Relaxed crystal structures

Zr2(CN2)N2 (P-3m1), relaxed in HSE06:
{"group": "P-3m1", "cell": {"a": 3.543, "c": 8.018}, "sites": [["Zr", "2d", "1/3", "2/3", 0.1643], ["N", "2d", "1/3", "2/3", 0.8943], ["N", "2c", 0, 0, 0.3477], ["C", "1b", 0, 0, 0.5]]}

Ca4(CN2)N2 (Pnma), relaxed in HSE06:
{"group": "Pnma", "cell": {"a": 11.36, "b": 3.572, "c": 13.841}, "sites": [["Ca", "4c", 0.1974, 0.25, 0.1434], ["Ca", "4c", 0.1108, 0.25, 0.4945], ["Ca", "4c", 0.5259, 0.25, 0.784], ["Ca", "4c", 0.4225, 0.25, 0.4359], ["N", "4c", 0.4437, 0.25, 0.1081], ["N", "4c", 0.4454, 0.25, 0.6092], ["N", "4c", 0.744, 0.25, 0.5552], ["N", "4c", 0.7423, 0.25, 0.7322], ["C", "4c", 0.7454, 0.25, 0.6444]]}

Ca4(CN2)N2 (Pnma), relaxed in HSE06:
{"group": "Pnma", "cell": {"a": 11.383, "b": 3.556, "c": 13.988}, "sites": [["Ca", "4c", 0.1172, 0.25, 0.1687], ["Ca", "4c", 0.1373, 0.25, 0.7614], ["Ca", "4c", 0.3752, 0.25, 0.881], ["Ca", "4c", 0.3806, 0.25, 0.4587], ["C", "4c", 0.3626, 0.25, 0.0853], ["N", "4c", 0.2347, 0.25, 0.3128], ["N", "4c", 0.2709, 0.25, 0.0391], ["N", "4c", 0.4544, 0.25, 0.1317], ["N", "4c", 0.4979, 0.25, 0.6158]]}

Mg4(CN2)N2 (Pnma), relaxed in HSE06:
{"group": "Pnma", "cell": {"a": 10.144, "b": 3.171, "c": 12.456}, "sites": [["Mg", "4c", 0.1361, 0.25, 0.1597], ["Mg", "4c", 0.1163, 0.25, 0.7629], ["Mg", "4c", 0.3542, 0.25, 0.8627], ["Mg", "4c", 0.3947, 0.25, 0.4505], ["C", "4c", 0.3821, 0.25, 0.0755], ["N", "4c", 0.2566, 0.25, 0.298], ["N", "4c", 0.2799, 0.25, 0.0241], ["N", "4c", 0.4821, 0.25, 0.1313], ["N", "4c", 0.4802, 0.25, 0.6127]]}

Mg4(CN2)N2 (P212121), relaxed in HSE06:
{"group": "P2_12_12_1", "cell": {"a": 3.241, "b": 10.113, "c": 12.714}, "sites": [["Mg", "4a", -0.0011, 0.1259, 0.2312], ["Mg", "4a", 0.0013, 0.3997, 0.3674], ["Mg", "4a", 0.0032, 0.6185, 0.6592], ["Mg", "4a", 0.0096, 0.8558, 0.5446], ["C", "4a", 0.2214, 0.8854, 0.9299], ["N", "4a", 0.0015, 0.5038, 0.799], ["N", "4a", 0.003, 0.7644, 0.3882], ["N", "4a", 0.0778, 0.9804, 0.9779], ["N", "4a", 0.1343, 0.2048, 0.3796]]}

La8(CN2)3N6 (P-31m), relaxed in HSE06:
{"group": "P-31m", "cell": {"a": 6.57, "c": 11.271}, "sites": [["La", "2c", "1/3", "2/3", 0], ["La", "6k", 0.6747, 0, 0.2542], ["N", "6k", 0.3778, 0, 0.1493], ["N", "2e", 0, 0, 0.392], ["N", "4h", "1/3", "2/3", 0.3913], ["C", "1b", 0, 0, 0.5], ["C", "2d", "1/3", "2/3", 0.5]]}

Sc8(CN2)3N6 (P-31m), relaxed in HSEsol:
{"group": "P-31m", "cell": {"a": 5.569, "c": 10.014}, "sites": [["Sc", "2c", "1/3", "2/3", 0], ["Sc", "6k", 0.6748, 0, 0.241], ["N", "6k", 0.3596, 0, 0.139], ["N", "2e", 0, 0, 0.3788], ["N", "4h", "1/3", "2/3", 0.3785], ["C", "1b", 0, 0, 0.5], ["C", "2d", "1/3", "2/3", 0.5]]}

Y8(CN2)3N6 (P-31m), relaxed in HSEsol:
{"group": "P-31m", "cell": {"a": 6.029, "c": 10.618}, "sites": [["Y", "2c", "1/3", "2/3", 0], ["Y", "6k", 0.6756, 0, 0.2477], ["N", "6k", 0.363, 0, 0.1441], ["N", "2e", 0, 0, 0.3855], ["N", "4h", "1/3", "2/3", 0.385], ["C", "1b", 0, 0, 0.5], ["C", "2d", "1/3", "2/3", 0.5]]}

Ta4C3N (Pm-3m), relaxed in HSEsol:
{"group": "Pm-3m", "cell": {"a": 4.409}, "sites": [["Ta", "1a", 0, 0, 0], ["Ta", "3c", 0, 0.5, 0.5], ["C", "3d", 0.5, 0, 0], ["N", "1b", 0.5, 0.5, 0.5]]}

Si2(CN2)N2 (Aea2), relaxed in HSEsol:
{"group": "Aea2", "cell": {"a": 5.462, "b": 13.875, "c": 4.836}, "sites": [["Si", "8b", 0.0978, 0.2025, 0.2815], ["N", "8b", 0.1261, 0.2289, 0.6268], ["N", "8b", 0.0338, 0.0852, 0.2288], ["C", "4a", 0, 0, 0.2335]]}

Y8(CN2)3N6 (P-31m), relaxed in HSE06:
{"group": "P-31m", "cell": {"a": 6.077, "c": 10.678}, "sites": [["Y", "2c", "1/3", "2/3", 0], ["Y", "6k", 0.6753, 0, 0.2476], ["N", "6k", 0.3632, 0, 0.1443], ["N", "2e", 0, 0, 0.386], ["N", "4h", "1/3", "2/3", 0.3856], ["C", "1b", 0, 0, 0.5], ["C", "2d", "1/3", "2/3", 0.5]]}

Y8(CN2)3N6 (P21/m), relaxed in HSE06:
{"group": "P2_1/m", "cell": {"a": 6.071, "b": 10.469, "c": 10.71, "beta": 89.66}, "sites": [["Y", "2e", 0.7344, 0.25, 0.008], ["Y", "4f", 0.747, 0.586, -0.0077], ["Y", "4f", 0.4211, 0.5764, 0.2546], ["Y", "2e", 0.9219, 0.75, 0.252], ["Y", "4f", 0.912, 0.088, 0.255], ["N", "2e", 0.0376, 0.25, 0.1263], ["N", "4f", 0.0899, 0.5812, 0.1389], ["N", "2e", 0.5943, 0.75, 0.131], ["N", "4f", 0.5987, 0.0659, 0.124], ["N", "2e", 0.7974, 0.25, 0.399], ["N", "4f", 0.746, 0.586, 0.379], ["N", "2e", 0.255, 0.75, 0.3752], ["N", "4f", 0.2253, 0.0579, 0.3956], ["C", "2e", 0.7699, 0.25, 0.5105], ["C", "4f", 0.2402, 0.0727, 0.5065]]}

Y8(CN2)3N6 (P-31m), relaxed in HSE06:
{"group": "P-31m", "cell": {"a": 6.058, "c": 21.534}, "sites": [["Y", "1a", 0, 0, 0], ["Y", "2c", "1/3", "2/3", 0], ["Y", "6k", 0.6668, 0, 0.1301], ["Y", "6k", 0.3339, 0, 0.2609], ["Y", "1b", 0, 0, 0.5], ["N", "6k", 0.3333, 0, 0.0651], ["N", "2e", 0, 0, 0.1951], ["N", "4h", "1/3", "2/3", 0.1952], ["N", "6k", 0.6643, 0, 0.3155], ["C", "6k", 0.6833, 0, 0.3749], ["N", "6k", 0.7052, 0, 0.4289]]}

Nd8(CN2)3N6 (P21/m), relaxed in HSE06:
{"group": "P2_1/m", "cell": {"a": 6.403, "b": 11.008, "c": 11.117, "beta": 89.62}, "sites": [["Nd", "2e", 0.7353, 0.25, 0.0078], ["Nd", "4f", 0.7455, 0.5859, -0.0076], ["Nd", "4f", 0.4216, 0.5762, 0.2591], ["Nd", "2e", 0.9225, 0.75, 0.2563], ["Nd", "4f", 0.9134, 0.0878, 0.2593], ["N", "2e", 0.0288, 0.25, 0.1286], ["N", "4f", 0.0914, 0.5811, 0.142], ["N", "2e", 0.5991, 0.75, 0.1343], ["N", "4f", 0.6012, 0.0633, 0.1236], ["N", "2e", 0.8005, 0.25, 0.404], ["N", "4f", 0.746, 0.5856, 0.3837], ["N", "2e", 0.2574, 0.75, 0.3787], ["N", "4f", 0.2226, 0.0563, 0.3994], ["C", "2e", 0.7703, 0.25, 0.5114], ["C", "4f", 0.2386, 0.0716, 0.5063]]}
